Relaxed structures: I4/mmm In(001) on P6/mmm YbSi2(11-20)

8 cells of In(001) on 3 of YbSi2(11-20), with [100] along [1-100]; the film is strained by +4.7% and −5.0% in the plane and +0.8% along its normal. The learned potential PET-MAD placed the film on the substrate, for up to three pairs of terminations. DFT then relaxed up to 6 Å on each side of the interface, with the rest of the substrate held and the rest of the film rigid, and the same atoms of each slab alone.

The interface (In40Si36Yb18), relaxed in r2SCAN+rVV10:
94
Lattice="0 6.9214 0 -12.573 0 0 0 0 35.84" pbc="T T F"
Si -10.478 1.189 6.843
Si -6.287 1.189 6.843
Si -2.096 1.189 6.843
Yb -8.382 3.473 6.841
Yb -4.191 3.473 6.841
Yb 0 3.473 6.841
Si -10.479 5.762 6.837
Si -6.288 5.762 6.837
Si -2.098 5.762 6.837
Yb -8.383 0.011 8.871
Yb -4.191 0.011 8.871
Yb -0.001 0.011 8.871
Si -10.481 2.3 8.889
Si -6.29 2.3 8.889
Si -2.099 2.3 8.889
Si -10.48 4.644 8.885
Si -6.289 4.644 8.885
Si -2.098 4.644 8.885
Si -10.477 1.166 10.927
Si -6.286 1.166 10.927
Si -2.095 1.166 10.927
Yb -8.382 3.467 10.945
Yb -4.191 3.467 10.945
Yb 0 3.467 10.945
Si -10.47 5.763 10.928
Si -6.279 5.763 10.928
Si -2.088 5.763 10.928
Yb -12.57 0.003 12.882
Yb -8.381 0.003 12.883
Yb -4.189 0.003 12.909
Si -10.471 2.313 12.897
Si -6.279 2.309 12.913
Si -2.092 2.309 12.913
Si -10.485 4.614 12.897
Si -6.291 4.618 12.913
Si -2.105 4.618 12.913
Si -10.479 1.165 14.89
Si -6.316 1.178 14.935
Si -2.066 1.178 14.934
Yb -12.57 3.463 14.893
Yb -8.383 3.463 14.894
Yb -4.19 3.463 14.913
Si -6.31 5.748 14.936
Si -2.06 5.749 14.934
Si -10.47 5.762 14.89
Yb -4.188 0.003 16.695
Yb -12.53 0.004 16.82
Yb -8.421 0.003 16.821
Si -10.475 2.307 16.874
Si -10.48 4.621 16.874
Si -6.27 2.275 16.983
Si -2.111 2.276 16.98
Si -6.273 4.651 16.984
Si -2.11 4.651 16.98
In -4.195 1.857 19.308
In -4.199 5.062 19.304
In -10.482 1.542 19.496
In -7.399 1.673 19.51
In -0.994 1.669 19.508
In -7.403 5.256 19.51
In -1 5.274 19.508
In -10.486 5.395 19.495
In -2.66 0.008 21.67
In -12.013 3.475 21.696
In -8.952 3.47 21.706
In -5.785 3.458 21.69
In -2.602 3.468 21.686
In -5.727 6.915 21.655
In -12.067 0.016 21.988
In -8.889 0.012 21.985
In -10.476 1.746 24.26
In -7.333 1.746 24.26
In -4.189 1.746 24.26
In -1.046 1.746 24.26
In -10.476 5.207 24.26
In -7.333 5.207 24.26
In -4.189 5.207 24.26
In -1.046 5.207 24.26
In -12.046 0.011 26.636
In -8.903 0.011 26.636
In -5.76 0.011 26.636
In -2.617 0.011 26.636
In -12.046 3.471 26.636
In -8.903 3.471 26.636
In -5.76 3.471 26.636
In -2.617 3.471 26.636
In -10.475 1.745 29.012
In -7.331 1.745 29.012
In -4.188 1.745 29.012
In -1.045 1.745 29.012
In -10.475 5.206 29.012
In -7.331 5.206 29.012
In -4.188 5.206 29.012
In -1.045 5.206 29.012

The strained slab of I4/mmm In(001) alone (In40), relaxed in r2SCAN+rVV10:
40
Lattice="0 6.9214 0 -12.573 0 0 0 0 23.04" pbc="T T F"
In -10.474 1.753 6.745
In -7.33 1.753 6.745
In -4.187 1.753 6.745
In -1.044 1.753 6.745
In -10.474 5.213 6.745
In -7.33 5.213 6.745
In -4.187 5.213 6.745
In -1.044 5.213 6.745
In -12.045 0.022 9.097
In -8.902 0.022 9.097
In -5.758 0.022 9.097
In -2.615 0.022 9.097
In -12.045 3.483 9.097
In -8.902 3.483 9.097
In -5.758 3.483 9.097
In -2.615 3.483 9.097
In -10.472 1.757 11.505
In -7.329 1.757 11.505
In -4.186 1.757 11.505
In -1.043 1.757 11.505
In -10.472 5.217 11.505
In -7.329 5.217 11.505
In -4.186 5.217 11.505
In -1.043 5.217 11.505
In -12.043 0.021 13.881
In -8.9 0.021 13.881
In -5.756 0.021 13.881
In -2.613 0.021 13.881
In -12.043 3.482 13.881
In -8.9 3.482 13.881
In -5.756 3.482 13.881
In -2.613 3.482 13.881
In -10.471 1.755 16.258
In -7.328 1.755 16.258
In -4.185 1.755 16.258
In -1.041 1.755 16.258
In -10.471 5.216 16.258
In -7.328 5.216 16.258
In -4.185 5.216 16.258
In -1.041 5.216 16.258
